Relaxed structures from a DFT study of interstitial H in amorphous In-Ga-Zn oxide (In:Ga:Zn = 2:1:1)

They can include metastable forms and reference structures, such as a clean host or a free molecule. Learned potentials proposed many of the starting structures, and made any amorphous part.

A periodic cell (Ga18HIn36O99Zn18, charge +1), relaxed in HSE06:
172
Lattice="13.0015 0 0 0 13.0015 0 0 0 13.0015" pbc="T T T"
O 0.491 0.399 0.05
In 2.79 3.729 0.073
O 12.093 6.349 0.093
Zn 7.202 2.927 0.166
O 0.787 4.191 0.155
O 7.748 6.312 0.434
In 9.564 12.663 0.41
O 11.248 11.427 0.523
Ga 2.122 12.536 0.458
O 6.632 1.043 0.571
In 1.122 6.407 0.56
O 9.583 8.72 0.604
Ga 7.803 8.159 0.691
In 3.799 8.64 0.816
O 5.67 4.042 0.878
O 3.171 5.593 0.869
O 4.333 10.643 0.867
Ga 9.129 5.228 0.956
Zn 4.73 1.415 1.107
O 5.375 7.401 1.09
O 1.85 8.276 1.201
O 11.462 3.544 1.296
Ga 10.046 2.436 1.431
O 1.103 11.247 1.435
O 8.511 3.561 1.594
O 12.101 8.691 1.678
O 3.282 0.049 1.824
In 12.469 12.664 1.823
Ga 0.755 9.5 1.955
O 8.897 11.474 2.012
O 10.547 0.758 2.101
In 10.421 9.944 2.083
O 2.442 3.285 2.241
In 0.244 3.515 2.352
O 9.966 5.976 2.381
O 7.276 8.825 2.359
Zn 6.888 0.71 2.573
O 1.046 5.669 2.662
Zn 7.283 10.685 2.747
O 0.412 1.31 2.777
O 5.467 2.066 2.844
Ga 2.899 5.047 2.755
Zn 11.294 7.295 2.843
In 4.153 11.344 2.811
Zn 2.429 1.449 2.94
In 6.112 4.064 2.946
In 5.663 7.614 3.172
O 4.097 9.05 3.218
O 6.055 12.036 3.262
O 11.541 11.348 3.381
O 4.602 5.618 3.466
O 7.368 5.516 3.729
O 10.091 8.685 3.804
O 0.892 9.466 3.795
In 9.694 12.434 3.815
O 8.264 1.03 3.877
Ga 9.207 5.304 3.899
O 9.972 3.675 4.24
O 12.885 3.344 4.539
O 3.183 1.146 4.637
O 11.882 6.541 4.589
Zn 5.021 1.633 4.726
O 2.438 4.696 4.676
In 0.898 6.221 4.729
Zn 8.409 9.106 4.716
Ga 12.787 10.646 4.708
O 8.27 11.074 4.654
O 3.363 11.344 4.688
In 12.683 1.166 4.78
Ga 9.366 2.091 4.867
In 2.729 9.367 4.944
O 0.636 12.273 4.868
O 6.669 8.019 5.04
O 10.695 0.819 5.091
O 5.814 3.497 5.126
Zn 11.53 4.514 5.43
O 9.379 6.194 5.541
Zn 6.74 11.954 5.458
Ga 2.384 12.721 5.51
In 4.3 4.861 5.575
Zn 7.376 6.284 5.613
O 2.242 7.429 5.613
In 10.767 7.935 5.82
O 11.877 9.759 6.039
O 5.864 0.513 6.05
O 1.143 1.376 6.248
In 1.429 3.433 6.208
O 8.731 2.376 6.629
O 0.308 5.218 6.567
O 8.954 8.744 6.617
O 1.561 10.251 6.576
Zn 6.931 3.373 6.691
O 4.024 9.138 6.723
H 9.514 3.005 6.912
O 3.413 3.495 6.925
O 4.927 6.298 6.923
In 6.033 8.773 6.878
O 10.648 3.957 7.077
O 6.82 10.682 7.129
O 7.425 5.215 7.252
In 3.152 7.264 7.433
O 3.007 12.648 7.381
In 12.929 10.371 7.848
In 4.937 0.781 7.853
In 9.419 5.522 7.851
O 10.965 6.941 7.87
In 9.087 10.327 7.864
In 3.039 10.577 8.034
O 9.486 12.312 8.123
O 12.65 12.504 8.083
O 6.505 2.314 8.236
In 1.295 0.84 8.265
O 0.502 2.869 8.328
In 8.255 1.006 8.42
In 0.21 5.98 8.472
O 2.399 5.425 8.612
Ga 3.491 3.723 8.747
In 6.14 5.999 8.848
O 6.116 8.041 8.802
O 11.036 9.967 8.751
O 3.415 1.793 8.94
In 11.47 3.267 8.875
Ga 6.367 10.985 8.993
O 6.484 12.803 8.962
Ga 11.087 12.768 8.975
O 10.399 1.49 9.085
O 0.092 7.944 9.087
Ga 11.25 8.205 9.266
O 4.657 10.464 9.303
O 5.156 4.262 9.351
O 3.053 7.933 9.352
O 1.43 10.487 9.382
O 9.62 4.135 9.525
O 7.887 10.046 9.604
O 8.073 6.292 9.747
O 12.554 4.784 10.044
Ga 6.358 2.926 10.073
Zn 0.995 3.395 10.192
Zn 4.763 8.586 10.185
O 1.256 1.287 10.406
O 7.963 1.749 10.384
Zn 8.184 8.134 10.394
In 3.07 6.051 10.555
In 1.464 8.825 10.63
O 10.191 7.908 10.702
O 2.773 3.895 10.806
O 11.648 12.634 10.794
Ga 8.678 4.942 10.861
In 3.334 1.21 10.976
O 5.352 1.682 10.994
Zn 9.827 1.989 10.986
O 5.033 6.519 11.006
O 11.821 2.521 11.256
O 7.113 4.083 11.438
O 5.917 11.458 11.45
In 6.84 0.311 11.522
Ga 12.786 0.953 11.468
O 1.609 6.959 11.592
Zn 7.654 10.471 11.633
O 3.604 9.245 11.714
O 12.698 9.351 11.699
Zn 12.031 11.061 11.774
O 8.542 12.107 11.774
O 3.01 12.274 11.852
O 7.221 8.696 12.029
Ga 4.286 10.948 12.012
In 11.897 4.421 12.287
O 9.825 4.875 12.284
In 11.247 8.091 12.521
O 9.434 1.677 12.843
In 5.77 5.801 12.807
O 3.28 1.812 12.924

A periodic cell (Ga18HIn36O99Zn18, charge +1), relaxed in r2SCAN:
172
Lattice="13.0015 0 0 0 13.0015 0 0 0 13.0015" pbc="T T T"
O 3.178 1.681 0.02
O 9.237 1.736 0.001
O 12.058 6.351 0.084
Zn 7.229 2.827 0.208
In 2.743 3.668 0.19
O 0.716 4.161 0.272
O 7.814 6.285 0.424
Ga 2.137 12.665 0.392
In 9.517 12.68 0.496
O 6.598 0.94 0.599
In 1.108 6.42 0.572
O 11.226 11.444 0.554
Ga 7.778 8.136 0.721
O 9.548 8.753 0.673
O 5.68 3.981 0.845
In 3.841 8.643 0.783
O 4.436 10.653 0.77
O 3.143 5.595 0.923
Ga 9.197 5.203 0.967
Zn 4.719 1.335 1.128
O 5.446 7.393 1.061
O 1.855 8.315 1.151
O 11.365 3.561 1.344
O 1.102 11.291 1.386
Ga 9.971 2.441 1.6
O 8.451 3.618 1.736
O 12.107 8.691 1.701
In 12.489 12.684 1.842
O 3.25 0.01 1.871
Ga 0.771 9.541 1.933
In 10.432 9.963 2.146
O 8.889 11.483 2.104
O 10.566 0.755 2.15
O 2.419 3.282 2.306
In 0.187 3.563 2.391
O 10.016 5.959 2.417
O 7.302 8.803 2.43
Zn 6.896 0.687 2.629
O 0.992 5.689 2.671
Zn 7.264 10.669 2.747
O 0.389 1.377 2.82
O 5.477 2.043 2.838
Ga 2.883 5.057 2.783
In 4.171 11.318 2.756
In 6.199 4.037 2.906
Zn 11.321 7.296 2.892
Zn 2.427 1.451 2.967
O 4.14 9.081 3.103
In 5.66 7.563 3.169
O 6.07 12.013 3.31
O 4.627 5.588 3.422
O 11.563 11.356 3.443
O 7.342 5.624 3.708
O 8.335 1.087 3.845
O 10.052 8.649 3.827
O 0.907 9.452 3.78
Ga 9.157 5.309 3.897
In 9.721 12.45 3.914
O 9.93 3.692 4.358
O 3.25 1.119 4.618
O 12.873 3.451 4.687
O 2.43 4.684 4.674
In 0.957 6.34 4.704
O 11.906 6.548 4.695
Zn 8.308 9.097 4.661
O 3.435 11.329 4.694
In 12.699 1.205 4.838
Zn 5.054 1.691 4.751
Ga 12.87 10.636 4.782
O 8.294 11.085 4.771
O 0.68 12.298 4.842
In 2.809 9.353 4.883
Ga 9.303 2.105 5.047
O 5.909 3.528 5.069
O 6.576 8.011 5.073
O 10.705 0.862 5.241
O 2.635 7.332 5.246
Zn 11.429 4.589 5.372
In 4.359 4.908 5.491
Zn 6.679 11.912 5.463
Ga 2.426 12.72 5.479
O 9.375 6.167 5.573
Zn 7.361 6.319 5.634
In 10.673 7.99 5.832
O 5.902 0.522 6.051
O 11.833 9.76 6.057
O 1.211 1.419 6.237
In 1.475 3.534 6.28
O 1.497 10.153 6.464
O 8.815 8.743 6.58
O 8.623 2.324 6.713
Zn 6.954 3.34 6.687
O 3.583 3.373 6.739
O 0.995 5.795 6.815
O 3.922 9.04 6.776
In 5.93 8.745 6.939
O 4.821 6.238 7.033
O 7.386 5.224 7.242
O 6.691 10.688 7.191
O 11.272 4.627 7.32
In 2.871 7.034 7.344
O 2.983 12.601 7.358
H 10.722 1.308 7.523
In 4.875 0.701 7.818
In 8.877 10.38 7.767
In 9.377 5.522 7.851
In 12.947 10.224 7.859
O 10.722 7.209 7.969
In 2.998 10.525 7.973
O 12.69 12.364 8.02
O 9.399 12.332 8.105
In 1.232 0.822 8.241
O 0.547 2.95 8.243
In 8.112 0.974 8.27
O 6.374 2.321 8.254
In 12.623 6.111 8.329
O 10.8 1.377 8.491
Ga 3.776 3.622 8.526
O 2.578 5.019 8.788
O 10.94 10.245 8.799
O 3.43 1.799 8.913
In 6.11 5.991 8.858
O 6.17 8.043 8.884
Ga 11.09 12.41 8.93
In 11.537 3.275 8.978
O 6.407 12.794 8.994
O 12.915 8.088 9.055
Ga 6.274 10.971 9.17
O 2.965 7.725 9.291
O 4.558 10.389 9.323
Ga 11.099 8.476 9.39
O 1.448 10.402 9.367
O 9.602 4.041 9.47
O 5.209 4.248 9.485
O 7.869 10.063 9.63
O 8.096 6.25 9.743
Zn 1.27 3.781 9.869
Ga 6.397 2.885 10.096
O 12.575 4.848 10.077
Zn 4.647 8.504 10.127
O 1.208 1.255 10.323
O 8.071 1.646 10.294
Zn 8.036 8.126 10.348
In 3.131 5.903 10.608
In 1.446 8.73 10.618
Ga 8.703 4.903 10.842
O 10.064 8.04 10.786
O 11.569 12.62 10.753
In 3.279 1.376 10.982
O 5.071 6.528 11.021
O 5.373 1.695 11.07
O 2.782 3.758 11.098
Zn 9.698 2.078 11.164
O 11.608 2.456 11.156
O 5.929 11.368 11.306
Ga 12.746 0.955 11.369
In 6.815 0.255 11.503
O 7.196 3.986 11.462
O 1.61 6.862 11.579
O 3.544 9.209 11.669
O 12.643 9.357 11.654
Zn 7.722 10.427 11.687
Zn 12.016 11.088 11.819
O 8.532 12.092 11.837
O 3.025 12.314 11.792
Ga 4.248 10.934 11.908
O 7.192 8.685 12.061
In 11.929 4.409 12.255
O 9.84 4.773 12.274
In 11.207 8.123 12.577
In 5.821 5.755 12.8
O 0.427 0.44 12.997

A periodic cell (Ga18HIn36O99Zn18, charge +1), relaxed in HSE06:
172
Lattice="13.0015 0 0 0 13.0015 0 0 0 13.0015" pbc="T T T"
O 3.194 1.704 0.006
O 12.089 6.363 0.067
Zn 7.221 2.86 0.21
In 2.707 3.663 0.184
O 0.706 4.176 0.267
Ga 2.132 12.656 0.392
O 7.78 6.294 0.477
O 11.245 11.438 0.549
In 9.544 12.656 0.482
O 6.597 0.977 0.594
In 1.122 6.419 0.574
Ga 7.822 8.143 0.747
O 9.59 8.723 0.695
In 3.815 8.676 0.771
O 4.394 10.67 0.775
O 5.708 4.026 0.872
O 3.141 5.567 0.924
Ga 9.173 5.205 0.972
Zn 4.715 1.352 1.132
O 5.375 7.416 1.1
O 1.855 8.312 1.165
O 11.391 3.548 1.333
O 1.091 11.293 1.373
Ga 9.998 2.425 1.544
O 8.489 3.59 1.697
O 12.118 8.692 1.712
In 12.49 12.689 1.834
O 3.241 0.019 1.863
Ga 0.773 9.546 1.936
O 10.573 0.747 2.13
In 10.457 9.959 2.15
O 8.92 11.467 2.084
O 2.401 3.282 2.303
In 0.191 3.568 2.391
O 10.019 5.934 2.421
O 7.288 8.811 2.427
Zn 6.89 0.708 2.628
O 1 5.688 2.675
O 0.37 1.378 2.819
O 5.47 2.061 2.844
Ga 2.881 5.052 2.781
Zn 7.288 10.689 2.751
In 4.163 11.333 2.759
In 6.165 4.052 2.93
Zn 11.307 7.291 2.896
Zn 2.405 1.445 2.969
O 4.125 9.11 3.129
In 5.63 7.613 3.182
O 6.058 12.022 3.273
O 4.621 5.608 3.439
O 11.564 11.363 3.436
O 7.361 5.572 3.726
O 8.342 1.073 3.836
O 10.063 8.655 3.826
O 0.92 9.498 3.774
Ga 9.172 5.292 3.908
In 9.726 12.454 3.884
O 9.928 3.686 4.399
O 3.21 1.128 4.631
Zn 5.021 1.688 4.75
O 12.883 3.46 4.678
O 2.435 4.69 4.675
In 0.956 6.308 4.714
O 11.918 6.551 4.704
Zn 8.325 9.107 4.681
O 8.273 11.095 4.716
O 3.424 11.34 4.686
In 12.698 1.218 4.832
Ga 12.871 10.656 4.776
In 2.79 9.37 4.894
O 0.669 12.319 4.854
Ga 9.306 2.084 5.041
O 5.883 3.525 5.085
O 6.578 8.007 5.082
O 10.713 0.853 5.208
O 2.561 7.368 5.294
Zn 11.436 4.583 5.383
In 4.348 4.898 5.499
Zn 6.671 11.911 5.456
Ga 2.416 12.711 5.485
O 9.386 6.177 5.572
Zn 7.374 6.31 5.622
In 10.692 7.993 5.826
O 5.859 0.504 6.043
O 11.867 9.745 6.049
O 1.172 1.443 6.254
In 1.469 3.535 6.291
O 1.505 10.209 6.465
O 8.871 8.776 6.575
O 8.602 2.261 6.701
Zn 6.962 3.33 6.688
O 3.558 3.389 6.753
O 0.989 5.75 6.823
O 3.909 9.051 6.772
In 5.902 8.741 6.933
O 4.81 6.228 7.02
O 7.406 5.219 7.243
O 6.714 10.655 7.175
O 11.268 4.62 7.331
In 2.873 7.022 7.352
O 2.97 12.616 7.365
H 10.696 1.33 7.542
In 4.86 0.708 7.814
In 12.951 10.239 7.846
In 8.892 10.367 7.803
In 9.387 5.523 7.853
O 10.727 7.196 7.968
In 2.994 10.538 7.969
O 12.696 12.363 8.039
O 9.402 12.322 8.126
In 1.22 0.832 8.241
O 6.369 2.308 8.249
In 8.082 0.94 8.261
O 0.546 2.953 8.268
In 12.618 6.098 8.321
O 10.818 1.382 8.501
Ga 3.782 3.629 8.535
O 2.598 5.031 8.805
In 6.126 5.983 8.844
O 10.953 10.229 8.789
O 3.443 1.81 8.922
O 6.142 8.018 8.857
Ga 11.097 12.425 8.932
O 6.388 12.773 8.939
In 11.545 3.281 8.989
O 12.919 8.059 9.047
Ga 6.271 10.962 9.133
O 2.961 7.713 9.287
O 1.448 10.367 9.348
O 4.564 10.38 9.292
Ga 11.117 8.464 9.379
O 9.616 4.047 9.465
O 5.234 4.249 9.467
O 7.847 10.043 9.629
O 8.095 6.241 9.753
Zn 1.272 3.816 9.868
Ga 6.399 2.865 10.086
O 12.569 4.861 10.075
Zn 4.634 8.503 10.11
O 1.222 1.217 10.319
O 8.071 1.6 10.271
Zn 8.072 8.105 10.395
In 3.145 5.905 10.619
In 1.438 8.709 10.598
Ga 8.707 4.883 10.838
O 10.092 8.05 10.786
O 11.575 12.625 10.753
In 3.281 1.379 10.98
O 5.375 1.67 11.047
Zn 9.708 2.027 11.13
O 2.777 3.769 11.1
O 5.067 6.511 11.056
O 11.62 2.462 11.15
O 5.908 11.394 11.299
Ga 12.757 0.961 11.363
O 7.23 3.932 11.442
In 6.817 0.263 11.533
O 1.648 6.877 11.596
O 12.653 9.35 11.644
O 3.553 9.226 11.663
Zn 7.671 10.431 11.669
Zn 12.041 11.089 11.818
O 3.023 12.326 11.797
Ga 4.239 10.948 11.91
O 8.503 12.083 11.866
O 7.224 8.677 12.093
In 11.919 4.42 12.264
O 9.84 4.827 12.278
In 11.231 8.122 12.572
In 5.778 5.806 12.861
O 0.431 0.441 12.993
O 9.287 1.69 12.968

A periodic cell (Ga18HIn36O99Zn18, charge +1), relaxed in r2SCAN:
172
Lattice="13.0015 0 0 0 13.0015 0 0 0 13.0015" pbc="T T T"
O 0.475 0.411 0.048
O 3.18 1.696 0.053
Zn 7.258 2.842 0.139
O 12.075 6.327 0.103
In 2.768 3.673 0.211
O 0.74 4.165 0.307
Ga 2.152 12.573 0.379
O 7.785 6.283 0.454
In 9.54 12.626 0.471
O 6.615 0.968 0.576
In 1.128 6.407 0.552
O 11.247 11.391 0.56
Ga 7.794 8.138 0.713
In 3.847 8.627 0.684
O 9.578 8.705 0.699
O 4.46 10.626 0.68
O 5.678 3.953 0.846
O 3.187 5.591 0.907
Ga 9.173 5.199 0.964
O 5.438 7.393 1.018
Zn 4.753 1.367 1.083
O 1.887 8.288 1.144
O 11.371 3.538 1.343
O 1.135 11.249 1.401
Ga 9.988 2.399 1.535
O 8.462 3.572 1.687
O 12.134 8.651 1.723
In 12.493 12.643 1.834
O 3.288 12.966 1.845
Ga 0.79 9.502 1.924
O 10.566 0.723 2.13
O 8.917 11.444 2.086
In 10.467 9.928 2.158
O 2.446 3.289 2.382
In 0.201 3.564 2.364
O 10.045 5.906 2.407
O 7.309 8.795 2.423
Zn 6.905 0.707 2.608
O 1.059 5.723 2.68
In 4.25 11.275 2.657
O 0.394 1.32 2.823
Zn 2.401 1.368 2.807
O 5.434 2.021 2.845
Ga 2.936 5.115 2.758
Zn 7.297 10.659 2.767
In 6.245 4.018 2.885
Zn 11.343 7.244 2.876
In 5.646 7.598 3.123
O 4.16 9.126 3.05
O 6.095 12.025 3.257
O 4.707 5.615 3.387
O 11.591 11.348 3.459
O 7.443 5.541 3.713
O 10.075 8.611 3.83
O 0.926 9.466 3.779
O 8.316 1.097 3.855
Ga 9.254 5.238 3.917
In 9.702 12.442 3.881
O 10.057 3.646 4.388
O 0.004 3.406 4.551
O 3.477 11.366 4.601
O 3.031 1.261 4.674
Zn 5.034 1.71 4.727
O 2.55 4.794 4.67
In 1.003 6.419 4.71
O 11.929 6.481 4.668
Zn 8.333 9.077 4.657
O 8.265 11.071 4.731
In 12.635 1.177 4.835
In 2.835 9.384 4.821
Ga 12.884 10.632 4.801
O 0.682 12.328 4.924
O 5.924 3.539 5.028
O 6.566 7.99 5.044
Ga 9.319 2.09 5.066
O 2.797 7.345 5.068
O 10.675 0.809 5.195
Zn 11.594 4.51 5.396
In 2.037 2.994 5.471
In 4.489 5.045 5.489
Zn 6.674 11.909 5.476
Ga 2.451 12.61 5.452
O 9.411 6.133 5.587
Zn 7.413 6.323 5.575
In 10.712 7.953 5.829
O 5.712 0.452 5.982
O 11.834 9.748 6.051
O 1.484 10.185 6.444
O 0.912 1.606 6.452
O 3.76 3.348 6.647
O 8.83 8.725 6.56
O 8.622 2.379 6.706
Zn 6.947 3.367 6.675
O 3.931 9.111 6.731
O 0.941 6.417 6.826
In 5.946 8.733 6.915
O 4.764 6.306 7.084
O 7.345 5.269 7.214
In 2.844 7.211 7.248
O 6.693 10.679 7.165
O 11.371 4.548 7.34
O 2.944 12.608 7.304
H 0.353 2.805 7.65
In 9.384 5.511 7.765
In 8.921 10.373 7.756
In 4.938 0.754 7.853
In 12.88 10.234 7.875
O 10.728 7.158 7.952
In 2.981 10.536 7.971
O 9.409 12.334 8.022
O 12.592 12.391 8.045
O 6.396 2.352 8.246
In 1.266 0.634 8.322
In 8.259 1.084 8.366
Ga 3.642 3.602 8.443
In 12.652 6.098 8.362
O 0.27 2.644 8.609
O 2.341 4.88 8.746
O 10.898 10.157 8.781
O 3.366 1.777 8.857
In 6.085 6 8.874
O 6.126 8.068 8.867
Ga 11.013 12.607 8.961
O 6.469 12.813 8.959
In 11.3 3.243 9.101
Ga 6.288 10.989 9.127
O 10.357 1.385 9.163
O 12.867 8.073 9.155
O 2.956 7.696 9.261
O 1.42 10.399 9.34
O 4.544 10.449 9.318
O 9.444 4.128 9.384
O 5.073 4.257 9.422
Ga 11.045 8.415 9.38
O 7.868 10.061 9.604
O 8.021 6.296 9.775
Zn 1.137 3.811 9.995
Ga 6.32 2.924 10.091
O 12.46 4.84 10.09
Zn 4.619 8.499 10.084
O 1.264 1.028 10.381
O 7.924 1.749 10.398
Zn 8.018 8.146 10.36
In 3.12 5.842 10.495
In 1.426 8.691 10.603
Ga 8.645 4.93 10.843
O 10.049 8.019 10.815
O 11.599 12.587 10.814
In 3.244 1.398 10.993
O 5.297 1.703 11.038
O 5.03 6.513 10.996
Zn 9.783 1.713 11.084
O 2.718 3.715 11.107
O 11.717 2.464 11.302
O 5.954 11.38 11.264
Ga 12.779 0.93 11.427
In 6.782 0.28 11.479
O 7.084 4.084 11.458
O 1.647 6.806 11.554
O 3.519 9.21 11.603
Zn 7.748 10.461 11.643
O 12.729 9.33 11.774
Ga 4.266 10.924 11.818
Zn 12.059 11.044 11.806
O 8.553 12.138 11.775
O 3.06 12.309 11.792
O 7.209 8.732 12.076
In 11.897 4.375 12.315
O 9.805 4.804 12.258
In 11.223 8.094 12.575
In 5.809 5.73 12.773
O 9.287 1.68 12.943

A periodic cell (Ga18HIn36O99Zn18, charge +1), relaxed in HSE06:
172
Lattice="13.0015 0 0 0 13.0015 0 0 0 13.0015" pbc="T T T"
O 0.476 0.422 0.042
O 3.198 1.714 0.044
O 12.101 6.337 0.08
Zn 7.238 2.875 0.156
In 2.731 3.666 0.207
O 0.728 4.176 0.311
Ga 2.145 12.574 0.379
O 7.772 6.292 0.488
In 9.559 12.606 0.463
O 6.61 1.003 0.575
In 1.138 6.408 0.559
O 11.26 11.391 0.552
Ga 7.837 8.142 0.738
In 3.827 8.64 0.655
O 9.617 8.682 0.717
O 4.413 10.63 0.686
O 5.703 4.003 0.876
O 3.173 5.562 0.913
Ga 9.163 5.197 0.969
O 5.377 7.397 1.044
Zn 4.746 1.376 1.1
O 1.89 8.289 1.154
O 11.391 3.527 1.338
O 1.117 11.255 1.378
Ga 10.01 2.385 1.493
O 8.497 3.551 1.654
O 12.147 8.655 1.732
In 12.49 12.652 1.822
O 3.272 12.972 1.845
Ga 0.796 9.511 1.921
O 10.571 0.716 2.117
O 8.945 11.429 2.073
In 10.49 9.928 2.16
O 2.427 3.283 2.377
In 0.203 3.567 2.365
O 10.048 5.888 2.413
O 7.293 8.8 2.417
Zn 6.896 0.723 2.615
O 1.061 5.718 2.688
In 4.237 11.283 2.661
O 0.375 1.314 2.828
Zn 2.378 1.363 2.821
Ga 2.93 5.106 2.756
Zn 7.31 10.675 2.755
O 5.429 2.04 2.857
In 6.209 4.038 2.911
Zn 11.329 7.247 2.884
In 5.619 7.637 3.127
O 4.155 9.151 3.081
O 6.081 12.029 3.21
O 4.697 5.635 3.406
O 11.592 11.358 3.448
O 7.457 5.492 3.732
O 8.329 1.089 3.843
O 10.083 8.623 3.83
O 0.941 9.519 3.768
Ga 9.265 5.223 3.924
In 9.706 12.447 3.856
O 10.055 3.641 4.423
O 0.009 3.408 4.541
O 3.46 11.373 4.596
O 2.998 1.267 4.691
Zn 5.009 1.715 4.738
O 2.552 4.781 4.663
In 1.003 6.388 4.72
O 11.941 6.491 4.679
Zn 8.347 9.101 4.679
O 8.25 11.09 4.693
In 12.633 1.186 4.834
In 2.818 9.394 4.827
Ga 12.881 10.655 4.787
O 0.668 12.349 4.947
O 5.9 3.543 5.047
Ga 9.322 2.073 5.062
O 2.749 7.365 5.087
O 6.568 7.99 5.05
O 10.681 0.8 5.172
Zn 11.599 4.505 5.401
In 2.023 2.999 5.488
In 4.471 5.034 5.494
Zn 6.673 11.907 5.488
Ga 2.441 12.601 5.462
O 9.421 6.143 5.581
Zn 7.424 6.323 5.566
In 10.726 7.962 5.824
O 5.671 0.432 5.978
O 11.865 9.74 6.037
O 1.489 10.223 6.442
O 0.872 1.645 6.469
O 8.883 8.758 6.556
O 8.594 2.324 6.691
O 3.733 3.356 6.653
Zn 6.954 3.369 6.684
O 3.907 9.106 6.73
O 0.964 6.342 6.835
In 5.91 8.729 6.904
O 4.753 6.291 7.07
O 6.71 10.646 7.149
O 7.366 5.274 7.219
In 2.84 7.193 7.25
O 11.363 4.542 7.342
O 2.921 12.616 7.314
H 0.335 2.739 7.646
In 9.399 5.512 7.751
In 8.941 10.356 7.8
In 4.944 0.76 7.855
O 10.736 7.144 7.943
In 12.877 10.259 7.854
In 2.97 10.54 7.965
O 9.417 12.317 8.067
O 12.6 12.4 8.061
O 6.399 2.34 8.246
In 1.268 0.644 8.32
In 12.651 6.078 8.348
In 8.253 1.063 8.364
Ga 3.666 3.604 8.451
O 0.255 2.64 8.614
O 2.376 4.876 8.772
O 6.093 8.05 8.834
O 10.919 10.118 8.765
O 3.388 1.779 8.861
In 6.096 6 8.869
O 6.473 12.795 8.907
Ga 11.025 12.647 8.963
O 10.36 1.409 9.145
In 11.306 3.26 9.111
Ga 6.287 10.982 9.088
O 12.878 8.02 9.16
O 2.946 7.678 9.255
O 1.41 10.359 9.315
O 4.549 10.448 9.275
O 9.462 4.159 9.383
O 5.111 4.255 9.406
Ga 11.072 8.389 9.374
O 7.844 10.04 9.604
O 7.998 6.298 9.806
Zn 1.147 3.81 9.977
Ga 6.331 2.908 10.089
O 12.473 4.843 10.081
Zn 4.6 8.505 10.055
O 1.279 1.027 10.374
O 7.925 1.715 10.383
Zn 8.059 8.132 10.413
In 3.124 5.842 10.51
In 1.412 8.668 10.583
Ga 8.644 4.926 10.845
O 10.077 8.018 10.814
O 11.611 12.606 10.808
In 3.252 1.406 10.995
O 5.303 1.681 11.017
O 5.023 6.489 11.018
Zn 9.788 1.703 11.066
O 2.716 3.717 11.115
O 11.731 2.481 11.296
O 5.925 11.41 11.257
Ga 12.791 0.949 11.421
In 6.787 0.289 11.51
O 7.105 4.053 11.455
O 1.686 6.827 11.579
O 3.53 9.228 11.588
Zn 7.689 10.466 11.63
O 12.723 9.329 11.745
Ga 4.253 10.941 11.828
Zn 12.072 11.054 11.802
O 8.52 12.125 11.811
O 3.052 12.323 11.796
O 7.234 8.726 12.11
In 11.894 4.386 12.319
O 9.809 4.836 12.261
In 11.244 8.094 12.57
In 5.799 5.766 12.803
O 9.335 1.635 12.922
